Relaxed point defects in Rb2ZnSnO4 (Pca21)

Each is one defect in a periodic cell, named by the atoms that it adds and removes. Nearby atoms may have rearranged, and its site needn't be the most stable one. Unless it was free, the lattice is the bulk crystal's, which may come from another functional.

One O vacancy (O63Rb32Sn16Zn16, charge +2), loosely relaxed in r2SCAN:
127
Lattice="0 -11.634 0 -11.6716 0 0 0 0 -16.8857" pbc="T T T"
O -7.902 -3.829 -16.752
O -2.374 -7.802 -16.581
Sn -9.469 -4.978 -16.645
O -8.181 -9.535 -16.549
O -2.598 -2.022 -16.472
Rb -5.504 -2.819 -15.859
Rb -5.506 -8.931 -15.791
Rb -11.435 -8.725 -15.833
Sn -2.942 -6.088 -15.819
Sn -2.815 -0.195 -15.793
Sn -8.622 -11.276 -15.742
Rb -0.038 -2.604 -15.736
O -1.044 -11.169 -15.257
O -6.93 -0.476 -15.188
O -1.361 -5.182 -15.111
O -10.074 -4.969 -14.796
O -4.236 -6.597 -14.413
O -9.786 -10.955 -14.207
O -3.915 -0.244 -14.175
Rb -8.62 -8.119 -13.869
Rb -8.517 -2.63 -13.867
Zn -11.66 -5.671 -13.807
Zn -11.594 -11.511 -13.671
Rb -2.658 -9.079 -13.7
Rb -2.781 -3.114 -13.713
Zn -5.784 -0.004 -13.664
O -0.16 -7.546 -13.283
Zn -5.504 -5.757 -13.329
O -6.028 -3.963 -13.274
O -6.266 -9.789 -13.206
O -0.366 -1.714 -13.15
O -0.323 -10.458 -12.081
O -6.272 -6.902 -12.053
O -0.064 -4.716 -12.108
O -6.015 -1.062 -12.032
Rb -8.56 -11.286 -11.571
Sn -5.788 -8.773 -11.601
Sn -11.524 -8.607 -11.642
Sn -5.717 -2.939 -11.589
Sn -11.512 -2.823 -11.62
Rb -2.6 -6.092 -11.521
Rb -2.742 -0.281 -11.464
Rb -8.675 -5.484 -11.419
O -9.653 -8.287 -11.154
O -9.64 -2.411 -11.199
O -3.894 -8.975 -11.109
O -3.877 -3.437 -11.116
O -1.049 -8.129 -10.158
O -6.91 -3.515 -10.158
O -6.878 -9.276 -10.06
O -0.997 -2.442 -10.081
Zn -8.606 -2.657 -9.561
Rb -11.436 -11.605 -9.511
Zn -2.748 -8.928 -9.508
Zn -8.621 -8.531 -9.509
Rb -11.51 -5.732 -9.461
Zn -2.75 -3.161 -9.527
Rb -5.583 -5.895 -9.444
Rb -5.623 -0.02 -9.414
O -2.354 -4.922 -8.761
O -2.265 -10.676 -8.712
O -8.119 -6.804 -8.727
O -8.112 -0.971 -8.72
O -9.385 -3.888 -8.273
O -9.416 -9.726 -8.186
O -3.499 -1.962 -8.205
O -3.372 -7.833 -8.01
Sn -8.877 -11.425 -7.359
Rb -0.257 -8.784 -7.372
Rb -6.032 -8.716 -7.356
Sn -8.887 -5.577 -7.414
Rb -6.04 -2.91 -7.432
Sn -2.975 -0.275 -7.356
Sn -3.02 -6.04 -7.301
Rb -0.228 -3.031 -7.296
O -10.588 -6.348 -6.795
O -4.637 -11.093 -6.705
O -4.713 -5.253 -6.694
O -10.501 -0.673 -6.681
O -7.674 -11.06 -5.858
O -7.725 -5.275 -5.876
O -1.841 -0.683 -5.8
O -1.893 -6.098 -5.698
Rb -8.966 -8.414 -5.439
Rb -8.835 -2.604 -5.359
Zn -5.878 -11.614 -5.29
Rb -3.094 -9.062 -5.348
Zn -5.938 -5.751 -5.266
Zn -0.012 -5.921 -5.242
Rb -3.04 -3.255 -5.199
Zn -0.033 -0.266 -5.198
O -5.544 -1.865 -4.861
O -11.341 -10.038 -4.764
O -5.511 -7.599 -4.769
O -11.074 -4.175 -4.533
O -11.275 -7.07 -3.726
O -5.557 -10.582 -3.645
O -5.818 -4.77 -3.541
O -11.348 -1.301 -3.47
Rb -8.816 -5.642 -3.294
Rb -8.907 -11.284 -3.234
Sn -0.077 -8.895 -3.23
Sn -5.946 -8.712 -3.211
Rb -3.321 -6.143 -3.161
Sn -5.951 -2.843 -3.211
Rb -3.069 -0.269 -3.141
Sn -11.575 -3.172 -2.939
O -7.834 -8.395 -2.761
O -1.965 -9.08 -2.707
O -7.753 -2.231 -2.682
O -1.719 -3.649 -2.391
O -4.668 -2.341 -1.819
O -10.651 -9.333 -1.662
O -4.839 -8.228 -1.658
Rb -0.545 -6.171 -1.255
O -10.39 -3.748 -1.292
Zn -8.927 -8.564 -1.174
Rb -6.048 -11.601 -1.088
Zn -3.085 -8.95 -1.115
Zn -3.082 -3.208 -1.055
Rb -0.238 -0.02 -1.063
Zn -8.681 -2.435 -1.037
Rb -6.214 -5.916 -0.943
O -9.386 -6.739 -0.52
O -3.51 -10.704 -0.349
O -3.726 -4.909 -0.283
O -9.409 -0.898 -0.161

One O vacancy (O63Rb32Sn16Zn16, charge +1, atomic moments summing to 0.7 μB), loosely relaxed in r2SCAN:
127
Lattice="0 -11.634 0 -11.6716 0 0 0 0 -16.8857" pbc="T T T"
O -8.139 -4.019 -16.655
O -2.429 -1.941 -16.663
O -2.335 -7.78 -16.56
O -8.326 -7.188 -16.606
Sn -9.338 -5.546 -16.242
Rb -5.698 -8.73 -15.909
Rb -5.592 -2.9 -15.878
Rb -11.618 -2.823 -15.902
Sn -8.648 -11.477 -15.781
Rb -11.458 -8.685 -15.751
Sn -2.824 -6.066 -15.762
Sn -2.816 -0.207 -15.84
O -1.103 -11.102 -15.233
O -1.192 -5.235 -15.063
O -7.031 -0.676 -15.036
O -4.143 -6.486 -14.355
O -9.82 -10.88 -14.328
O -9.721 -5.501 -14.287
O -3.938 -0.479 -14.259
Rb -8.63 -2.782 -13.88
Rb -2.79 -9.107 -13.807
Rb -8.559 -8.246 -13.829
Zn -11.583 -11.552 -13.739
Zn -11.579 -5.755 -13.661
Rb -2.729 -3.133 -13.749
Zn -5.763 -0.049 -13.698
O -6.133 -9.797 -13.288
Zn -5.489 -5.709 -13.318
O -6.071 -3.935 -13.256
O -0.236 -1.799 -13.292
O -0.415 -7.587 -13.18
O -0.265 -10.562 -12.081
O -6.242 -6.911 -12.085
O -0.104 -4.705 -12.022
O -5.919 -1.009 -11.982
Rb -8.576 -11.312 -11.668
Sn -5.761 -8.784 -11.651
Sn -11.582 -8.687 -11.63
Sn -5.72 -2.908 -11.588
Sn -11.533 -2.795 -11.638
Rb -2.597 -6.145 -11.503
Rb -8.675 -5.49 -11.479
Rb -2.779 -0.252 -11.518
O -9.71 -8.304 -11.169
O -9.68 -2.361 -11.157
O -3.875 -9.012 -11.148
O -3.901 -3.484 -11.109
O -1.087 -2.325 -10.179
O -6.903 -9.276 -10.142
O -1.027 -8.224 -10.08
O -6.923 -3.454 -10.148
Zn -8.626 -8.501 -9.553
Rb -11.456 -11.563 -9.487
Zn -2.776 -8.94 -9.516
Rb -5.614 -5.865 -9.477
Rb -11.481 -5.804 -9.454
Zn -2.769 -3.15 -9.54
Zn -8.626 -2.634 -9.542
Rb -5.667 -11.632 -9.408
O -2.338 -10.697 -8.757
O -8.153 -6.756 -8.773
O -2.295 -4.878 -8.721
O -8.139 -0.949 -8.673
O -9.398 -3.849 -8.232
O -9.344 -9.641 -8.147
O -3.514 -7.788 -8.133
O -3.465 -1.99 -8.135
Rb -6.086 -8.702 -7.385
Sn -8.897 -5.558 -7.413
Rb -6.068 -2.882 -7.402
Rb -0.251 -2.898 -7.414
Sn -3.036 -0.24 -7.356
Sn -8.889 -11.366 -7.336
Rb -0.248 -8.787 -7.319
Sn -3.032 -6.06 -7.342
O -10.568 -6.367 -6.768
O -4.728 -11.089 -6.742
O -4.7 -5.231 -6.717
O -10.582 -0.52 -6.721
O -7.734 -5.249 -5.873
O -7.733 -11.088 -5.779
O -1.887 -6.349 -5.781
O -1.898 -0.451 -5.773
Rb -8.922 -8.358 -5.38
Rb -8.919 -2.537 -5.372
Zn -5.903 -11.574 -5.254
Rb -3.092 -9.092 -5.309
Zn -0.06 -5.851 -5.281
Zn -5.936 -5.749 -5.296
Rb -3.063 -3.205 -5.33
Zn -0.058 -0.065 -5.203
O -5.515 -7.603 -4.82
O -11.346 -3.98 -4.836
O -5.55 -1.821 -4.822
O -11.261 -9.865 -4.684
O -11.348 -6.873 -3.652
O -5.55 -10.533 -3.624
O -5.784 -4.765 -3.596
O -11.457 -1.104 -3.549
Sn -5.939 -8.653 -3.209
Rb -3.274 -6.116 -3.24
Rb -8.862 -5.504 -3.227
Sn -0.062 -3.007 -3.174
Sn -5.994 -2.855 -3.216
Rb -8.894 -11.281 -3.087
Sn -0.035 -8.729 -3.147
Rb -3.054 -0.294 -3.073
O -7.811 -8.274 -2.751
O -1.905 -9.098 -2.661
O -1.902 -3.493 -2.66
O -7.813 -2.358 -2.652
O -4.768 -2.422 -1.754
O -4.774 -8.134 -1.714
O -10.565 -3.595 -1.702
O -10.594 -9.058 -1.556
Rb -0.58 -5.831 -1.242
Zn -3.062 -8.901 -1.1
Zn -8.755 -8.571 -1.064
Zn -3.077 -3.174 -1.136
Zn -8.893 -2.716 -1.068
Rb -5.986 -0.041 -1.076
Rb -0.15 -11.556 -1.033
Rb -6.093 -5.768 -0.967
O -3.567 -10.615 -0.281
O -3.547 -4.871 -0.243
O -9.516 -1.163 -0.058
O -7.999 -10.044 -0.045

One Rb vacancy (O64Rb31Sn16Zn16, charge -1), loosely relaxed in r2SCAN:
127
Lattice="0 -11.634 0 -11.6716 0 0 0 0 -16.8857" pbc="T T T"
O -8.103 -9.659 -16.565
O -8.189 -3.841 -16.607
O -2.6 -7.885 -16.476
O -2.334 -2.001 -16.522
Rb -11.558 -8.363 -16.05
Rb -11.444 -3.098 -15.946
Sn -8.572 -11.397 -15.795
Rb -5.546 -8.721 -15.824
Sn -2.781 -6.049 -15.831
Sn -8.614 -5.585 -15.818
Rb -5.598 -2.986 -15.816
Sn -2.748 -0.23 -15.791
O -1.062 -11.018 -15.222
O -6.896 -6.335 -15.219
O -1.072 -5.365 -15.178
O -6.883 -0.576 -15.192
O -9.702 -11.201 -14.213
O -3.896 -6.172 -14.208
O -9.737 -5.336 -14.23
O -3.871 -0.432 -14.199
Rb -8.63 -8.387 -13.857
Zn -11.57 -11.578 -13.756
Rb -2.703 -9.052 -13.782
Rb -2.716 -3.265 -13.804
Rb -8.642 -2.56 -13.827
Zn -5.754 -5.85 -13.71
Zn -11.568 -5.788 -13.69
Zn -5.73 -0.048 -13.707
O -0.249 -7.667 -13.26
O -0.269 -1.831 -13.303
O -6.186 -9.826 -13.249
O -6.227 -4.002 -13.216
O -0.196 -10.597 -12.065
O -6.073 -6.896 -12.073
O -0.21 -4.746 -12.055
O -6.022 -1.058 -12.043
Sn -11.566 -2.847 -11.663
Rb -8.565 -11.318 -11.559
Sn -5.746 -8.781 -11.649
Sn -11.541 -8.709 -11.644
Rb -2.746 -6.133 -11.559
Rb -8.582 -5.499 -11.569
Sn -5.748 -2.955 -11.628
Rb -2.747 -0.309 -11.549
O -3.881 -9.168 -11.151
O -9.682 -8.308 -11.143
O -3.887 -3.379 -11.147
O -9.711 -2.464 -11.129
O -1.071 -2.368 -10.163
O -6.884 -9.248 -10.116
O -1.042 -8.212 -10.148
O -6.892 -3.429 -10.103
Zn -2.769 -8.975 -9.557
Rb -11.453 -11.612 -9.486
Zn -8.61 -8.483 -9.526
Rb -5.658 -5.859 -9.508
Rb -11.466 -5.794 -9.487
Zn -2.786 -3.148 -9.549
Zn -8.617 -2.662 -9.524
Rb -5.634 -0.029 -9.478
O -2.309 -10.715 -8.756
O -8.179 -6.732 -8.727
O -2.32 -4.883 -8.739
O -8.159 -0.912 -8.743
O -3.489 -7.823 -8.162
O -3.511 -1.986 -8.161
O -9.333 -9.63 -8.125
O -9.332 -3.805 -8.114
Rb -0.261 -8.757 -7.374
Rb -6.085 -8.697 -7.397
Sn -3.08 -6.074 -7.375
Rb -6.101 -2.877 -7.364
Rb -0.266 -2.924 -7.387
Sn -3.046 -0.251 -7.366
Sn -8.884 -11.376 -7.347
Sn -8.898 -5.553 -7.332
O -4.733 -11.079 -6.764
O -10.608 -6.339 -6.758
O -4.8 -5.309 -6.81
O -10.578 -0.536 -6.752
O -7.725 -11.117 -5.792
O -1.955 -6.316 -5.791
O -7.766 -5.307 -5.751
O -1.894 -0.521 -5.811
Zn -5.89 -11.579 -5.261
Rb -3.098 -9.049 -5.288
Rb -8.937 -8.336 -5.32
Zn -0.112 -5.882 -5.258
Rb -3.096 -3.317 -5.345
Rb -8.981 -2.597 -5.289
Zn -5.912 -5.762 -5.244
Zn -0.07 -0.045 -5.247
O -5.599 -7.651 -4.851
O -11.377 -9.81 -4.793
O -11.468 -4.005 -4.804
O -5.494 -1.804 -4.806
O -5.432 -4.716 -3.661
O -5.551 -10.553 -3.631
O -11.51 -6.908 -3.621
O -11.412 -1.088 -3.631
Sn -0.087 -8.786 -3.15
Sn -5.936 -8.674 -3.212
Sn -0.139 -2.963 -3.172
Sn -5.897 -2.865 -3.2
Rb -8.905 -11.336 -3.128
Rb -3.052 -0.326 -3.114
Rb -2.782 -6.087 -2.9
Rb -9.172 -5.577 -2.899
O -7.802 -8.344 -2.7
O -2.03 -3.18 -2.706
O -7.769 -2.513 -2.719
O -1.936 -9.213 -2.643
O -10.554 -9.337 -1.706
O -4.771 -8.169 -1.723
O -10.605 -3.397 -1.704
O -4.802 -2.358 -1.654
Rb -6.036 -11.59 -1.059
Zn -3.094 -9.003 -1.101
Zn -8.863 -8.535 -1.073
Rb -6.041 -5.771 -1.119
Zn -3.069 -3.111 -1.066
Zn -8.875 -2.668 -1.119
Rb -0.143 -0.081 -1.007
O -3.524 -10.754 -0.318
O -9.313 -6.809 -0.277
O -3.555 -4.842 -0.276
O -9.269 -0.917 -0.328

One Zn vacancy (O64Rb32Sn16Zn15, charge -2), loosely relaxed in r2SCAN:
127
Lattice="0 -11.634 0 -11.6716 0 0 0 0 -16.8857" pbc="T T T"
O -8.12 -9.663 -16.656
O -8.193 -3.766 -16.498
O -2.306 -2.106 -16.461
O -2.391 -7.762 -16.356
Rb -5.239 -8.734 -16.168
Rb -11.391 -2.833 -15.878
Sn -8.635 -11.368 -15.839
Rb -11.531 -8.723 -15.788
Sn -8.526 -5.564 -15.78
Sn -2.692 -5.985 -15.678
Rb -5.528 -2.93 -15.731
Sn -2.862 -0.363 -15.731
O -6.797 -6.317 -15.219
O -0.954 -5.182 -15.168
O -6.989 -0.575 -15.166
O -1.184 -11.137 -15.124
O -9.789 -11.042 -14.287
O -9.643 -5.458 -14.174
O -3.948 -0.714 -14.115
O -3.799 -5.949 -14.046
Rb -8.417 -8.392 -13.905
Rb -2.799 -9.08 -13.825
Rb -8.62 -2.545 -13.805
Zn -11.594 -11.58 -13.72
Zn -11.52 -5.753 -13.684
Zn -5.7 -5.837 -13.68
Rb -2.633 -3.263 -13.681
Zn -5.755 -0.071 -13.724
O -6.001 -9.804 -13.328
O -0.409 -7.577 -13.184
O -6.278 -4.015 -13.167
O -0.199 -1.825 -13.248
O -0.192 -10.562 -12.057
O -6.027 -6.912 -12.053
O -0.113 -4.734 -12.011
O -6.153 -1.048 -12.039
Sn -5.7 -8.805 -11.668
Rb -8.636 -11.291 -11.586
Sn -11.556 -8.67 -11.644
Sn -5.774 -2.927 -11.619
Sn -11.51 -2.835 -11.607
Rb -2.735 -0.299 -11.559
Rb -2.692 -6.147 -11.489
Rb -8.552 -5.499 -11.533
O -9.687 -8.249 -11.197
O -3.861 -9.206 -11.098
O -3.908 -3.29 -11.108
O -9.667 -2.367 -11.135
O -6.918 -9.31 -10.21
O -1.067 -2.351 -10.154
O -1.003 -8.275 -10.073
O -6.87 -3.426 -10.063
Zn -8.619 -8.494 -9.582
Rb -11.515 -11.568 -9.48
Zn -2.753 -8.994 -9.508
Rb -11.47 -5.836 -9.486
Rb -5.624 -5.836 -9.496
Zn -2.777 -3.132 -9.532
Zn -8.599 -2.645 -9.532
Rb -5.608 -0.06 -9.479
O -2.311 -4.893 -8.782
O -2.334 -10.722 -8.668
O -8.132 -6.792 -8.701
O -8.118 -0.938 -8.71
O -9.478 -3.877 -8.317
O -9.399 -9.69 -8.249
O -3.5 -7.783 -8.179
O -3.432 -2.027 -8.072
Rb -6.076 -8.772 -7.531
Sn -8.938 -11.392 -7.379
Sn -3.033 -6.052 -7.376
Sn -8.9 -5.517 -7.412
Rb -0.318 -2.953 -7.371
Rb -0.295 -8.77 -7.274
Rb -6.045 -2.852 -7.342
Sn -3.039 -0.278 -7.275
O -4.763 -11.128 -6.757
O -10.58 -6.323 -6.785
O -4.732 -5.275 -6.785
O -10.62 -0.589 -6.799
O -7.722 -5.061 -5.919
O -7.772 -11.132 -5.837
O -1.887 -6.335 -5.818
O -1.888 -0.502 -5.714
Rb -8.887 -8.331 -5.565
Zn -5.949 -11.561 -5.254
Rb -3.36 -8.962 -5.344
Zn -5.95 -5.744 -5.315
Rb -8.953 -2.505 -5.304
Zn -0.062 -5.864 -5.246
Rb -3.083 -3.381 -5.153
Zn -0.041 -0.067 -5.221
O -5.965 -7.66 -5.009
O -11.012 -9.926 -4.815
O -11.383 -3.986 -4.808
O -5.522 -1.78 -4.791
O -5.721 -10.484 -3.657
O -11.292 -6.927 -3.684
O -5.585 -4.731 -3.69
O -11.375 -1.11 -3.584
Sn -0.002 -8.828 -3.299
Sn -6.225 -8.61 -3.29
Rb -8.857 -5.553 -3.159
Sn -0.07 -2.987 -3.151
Sn -5.914 -2.859 -3.203
Rb -8.946 -11.291 -3.115
O -1.876 -9.247 -3.092
Rb -3.199 -0.076 -2.979
O -8.147 -8.449 -2.885
O -7.773 -2.485 -2.676
Rb -2.972 -6.61 -2.614
O -1.907 -3.376 -2.607
O -5.189 -7.914 -1.838
O -10.537 -3.543 -1.705
O -4.783 -2.445 -1.657
O -10.727 -9.196 -1.601
Zn -8.947 -8.504 -1.112
Zn -8.885 -2.67 -1.082
Rb -6.13 -0.009 -1.103
Rb -0.356 -11.562 -1.046
Rb -0.099 -5.958 -1.014
Rb -5.988 -5.528 -1.021
Zn -3.032 -3.162 -1.038
O -9.228 -6.724 -0.305
O -9.411 -0.929 -0.306
O -3.727 -10.958 -0.208
O -3.482 -4.869 -0.201

One Zn vacancy (O64Rb32Sn16Zn15, charge -1, atomic moments summing to 0.8 μB), loosely relaxed in r2SCAN:
127
Lattice="0 -11.634 0 -11.6716 0 0 0 0 -16.8857" pbc="T T T"
O -8.113 -9.659 -16.663
O -8.206 -3.768 -16.499
O -2.337 -2.129 -16.46
O -2.358 -7.82 -16.295
Rb -5.303 -8.736 -16.118
Rb -11.394 -2.858 -15.872
Sn -8.626 -11.363 -15.838
Rb -11.469 -8.732 -15.765
Sn -8.543 -5.567 -15.786
Sn -2.719 -6.002 -15.699
Rb -5.543 -2.939 -15.732
Sn -2.832 -0.385 -15.703
O -6.812 -6.323 -15.23
O -0.971 -5.241 -15.19
O -6.969 -0.559 -15.181
O -1.159 -11.146 -15.134
O -9.787 -11.026 -14.294
O -9.66 -5.456 -14.181
O -3.825 -5.982 -14.082
O -3.952 -0.701 -14.118
Rb -8.429 -8.382 -13.865
Rb -2.788 -9.116 -13.773
Rb -8.613 -2.538 -13.799
Zn -11.578 -11.589 -13.71
Zn -11.53 -5.77 -13.683
Zn -5.724 -5.841 -13.682
Rb -2.648 -3.283 -13.656
Zn -5.765 -0.064 -13.71
O -5.993 -9.794 -13.333
O -0.206 -1.83 -13.258
O -0.403 -7.594 -13.192
O -6.266 -4.014 -13.174
O -0.196 -10.565 -12.059
O -6.036 -6.91 -12.056
O -0.147 -4.733 -12.035
O -6.165 -1.055 -12.046
Sn -5.709 -8.803 -11.664
Rb -8.642 -11.297 -11.57
Sn -11.559 -8.674 -11.637
Sn -5.779 -2.931 -11.615
Sn -11.517 -2.84 -11.614
Rb -2.708 -6.153 -11.486
Rb -8.559 -5.496 -11.525
Rb -2.739 -0.307 -11.536
O -9.695 -8.246 -11.18
O -3.871 -9.2 -11.091
O -3.913 -3.289 -11.104
O -9.674 -2.381 -11.136
O -6.929 -9.314 -10.212
O -1.07 -2.354 -10.161
O -1.016 -8.266 -10.08
O -6.875 -3.432 -10.064
Zn -8.621 -8.497 -9.57
Rb -11.512 -11.578 -9.475
Zn -2.76 -8.991 -9.506
Rb -11.47 -5.83 -9.493
Rb -5.624 -5.836 -9.488
Zn -2.776 -3.138 -9.531
Zn -8.603 -2.653 -9.533
Rb -5.621 -0.062 -9.487
O -2.308 -4.895 -8.776
O -2.339 -10.725 -8.684
O -8.122 -6.805 -8.682
O -8.123 -0.951 -8.699
O -9.469 -3.887 -8.311
O -9.391 -9.693 -8.231
O -3.492 -7.789 -8.158
O -3.41 -2.04 -8.053
Rb -6.073 -8.767 -7.528
Sn -8.931 -11.398 -7.37
Sn -3.034 -6.05 -7.369
Sn -8.898 -5.525 -7.405
Rb -0.298 -2.953 -7.388
Rb -0.286 -8.768 -7.3
Rb -6.048 -2.842 -7.344
Sn -3.048 -0.272 -7.288
O -4.781 -11.142 -6.769
O -10.578 -6.333 -6.774
O -4.728 -5.259 -6.779
O -10.62 -0.579 -6.783
O -7.729 -5.084 -5.898
O -7.78 -11.14 -5.812
O -1.9 -6.33 -5.797
O -1.912 -0.437 -5.705
Rb -8.874 -8.342 -5.545
Rb -3.328 -9.008 -5.373
Zn -5.95 -11.565 -5.254
Zn -0.066 -5.851 -5.26
Zn -5.948 -5.734 -5.319
Rb -8.95 -2.51 -5.308
Rb -3.078 -3.321 -5.215
Zn -0.049 -0.067 -5.226
O -5.89 -7.652 -4.991
O -11.07 -9.901 -4.805
O -11.386 -3.977 -4.812
O -5.504 -1.774 -4.771
O -11.321 -6.896 -3.669
O -5.57 -4.735 -3.677
O -5.693 -10.49 -3.649
O -11.406 -1.092 -3.577
Sn -11.665 -8.791 -3.284
Sn -6.172 -8.613 -3.288
Rb -8.872 -5.528 -3.156
Sn -0.08 -2.977 -3.158
Sn -5.911 -2.863 -3.193
Rb -8.944 -11.294 -3.109
O -1.886 -9.207 -3.06
Rb -3.171 -0.119 -3.012
O -8.085 -8.413 -2.853
Rb -3.029 -6.393 -2.892
O -7.769 -2.482 -2.67
O -1.923 -3.377 -2.632
O -5.099 -7.924 -1.836
O -10.556 -3.522 -1.702
O -10.717 -9.198 -1.607
O -4.783 -2.445 -1.642
Zn -8.938 -8.492 -1.106
Zn -3.038 -3.178 -1.056
Zn -8.889 -2.667 -1.082
Rb -6.106 -0.004 -1.1
Rb -0.329 -11.578 -1.036
Rb -0.149 -5.949 -1.037
Rb -6.003 -5.549 -1.022
O -9.258 -6.721 -0.31
O -3.443 -4.938 -0.285
O -9.406 -0.923 -0.302
O -3.654 -10.931 -0.199

One Sn vacancy (O64Rb32Sn15Zn16, charge -4), loosely relaxed in r2SCAN:
127
Lattice="0 -11.634 0 -11.6716 0 0 0 0 -16.8857" pbc="T T T"
O -2.315 -7.795 -16.578
O -8.034 -9.57 -16.505
O -2.577 -2.072 -16.379
Sn -8.594 -5.569 -15.908
Rb -5.555 -8.883 -15.831
Rb -11.354 -8.843 -15.758
Sn -2.781 -6.067 -15.774
Rb -5.704 -3.061 -15.811
Rb -11.365 -2.788 -15.802
Sn -3.109 -0.275 -15.68
O -5.236 -0.338 -15.483
O -1.22 -11.16 -15.283
O -6.863 -6.288 -15.275
O -1.117 -5.206 -15.19
Rb -8.567 -0.095 -15.066
O -9.771 -5.392 -14.361
O -3.901 -6.311 -14.183
Rb -8.466 -8.317 -13.877
Zn -11.582 -5.792 -13.75
Rb -2.783 -9.125 -13.698
Zn -5.751 -5.914 -13.725
Rb -2.651 -3.178 -13.702
O -3.323 -0.387 -13.665
Zn -5.26 -0.113 -13.565
Zn -0.38 -11.397 -13.538
O -10.425 -10.163 -13.256
O -0.146 -1.713 -13.255
O -6.166 -10.007 -13.158
O -0.449 -7.563 -13.21
O -6.17 -4.072 -13.204
O -6.185 -6.996 -12.133
O -0.103 -4.686 -12.104
O -5.934 -1.113 -11.998
O -1.016 -10.505 -11.89
Sn -11.455 -8.916 -11.896
Rb -8.612 -5.319 -11.812
Sn -11.501 -2.794 -11.673
Rb -8.498 -11.448 -11.577
Sn -5.791 -8.85 -11.618
Rb -2.579 -6.233 -11.594
Sn -5.745 -3.023 -11.621
O -9.757 -8.13 -11.128
Rb -2.966 -0.421 -11.095
O -3.947 -9.118 -11.033
O -3.942 -3.589 -11.04
O -9.717 -2.358 -10.994
O -0.861 -8.29 -10.206
O -1.072 -2.403 -10.181
O -6.952 -9.319 -10.101
O -6.896 -3.454 -10.083
Rb -11.31 -5.95 -9.654
Rb -11.487 -11.523 -9.593
Zn -2.571 -8.987 -9.649
Zn -8.671 -8.478 -9.598
Rb -5.607 -5.914 -9.608
Zn -2.746 -3.242 -9.548
Zn -8.603 -2.69 -9.473
Rb -5.744 -0.062 -9.401
O -8.089 -6.805 -8.671
O -2.17 -4.899 -8.667
O -2.264 -10.658 -8.566
O -8.152 -0.98 -8.602
O -3.42 -7.842 -8.238
O -3.507 -1.996 -8.206
O -9.329 -9.645 -8.138
O -9.273 -3.839 -8.058
Rb -0.223 -2.971 -7.498
Rb -6.042 -8.688 -7.439
Rb -0.241 -8.742 -7.418
Sn -3.016 -6.13 -7.394
Rb -6.093 -2.952 -7.351
Sn -8.953 -11.379 -7.313
Sn -8.854 -5.607 -7.332
Sn -3.083 -0.289 -7.322
O -4.804 -11.147 -6.759
O -10.578 -6.352 -6.76
O -4.746 -5.36 -6.845
O -10.679 -0.521 -6.783
O -1.934 -6.425 -5.787
O -7.721 -5.352 -5.754
O -7.818 -11.15 -5.733
O -1.993 -0.582 -5.724
Rb -3.08 -9.138 -5.346
Rb -8.938 -8.398 -5.296
Zn -0.108 -5.881 -5.277
Zn -5.867 -5.826 -5.28
Rb -3.08 -3.337 -5.329
Rb -9.081 -2.584 -5.342
Zn -5.967 -11.614 -5.235
Zn -0.152 -0.086 -5.237
O -11.642 -3.971 -4.886
O -11.429 -9.84 -4.833
O -5.513 -7.699 -4.834
O -5.513 -1.838 -4.825
O -11.389 -6.901 -3.665
O -5.435 -4.754 -3.71
O -5.611 -10.593 -3.613
O -11.467 -1.131 -3.629
Sn -0.092 -8.778 -3.2
Sn -5.934 -8.707 -3.181
Sn -0.204 -3.001 -3.178
Sn -5.963 -2.915 -3.23
Rb -9.037 -11.373 -2.955
Rb -3.025 -6.161 -3.047
Rb -8.904 -5.557 -3.019
Rb -3.185 -0.353 -2.989
O -7.872 -2.685 -2.885
O -1.982 -9.03 -2.744
O -7.79 -8.272 -2.73
O -2.08 -3.252 -2.64
O -10.676 -3.671 -1.801
O -10.596 -9.251 -1.716
O -4.725 -8.191 -1.73
O -4.892 -2.422 -1.672
Zn -8.982 -2.68 -1.198
Zn -3.023 -9.008 -1.061
Rb -6.02 -5.835 -1.11
Rb -6.388 -11.619 -0.963
Zn -8.787 -8.581 -0.982
Rb -0.194 -5.999 -0.977
Zn -3.155 -3.127 -0.985
Rb -0.278 -0.038 -0.944
O -9.44 -1.046 -0.479
O -3.352 -10.781 -0.437
O -9.367 -6.775 -0.355
O -3.542 -4.953 -0.313
O -8.077 -3.989 -0.043
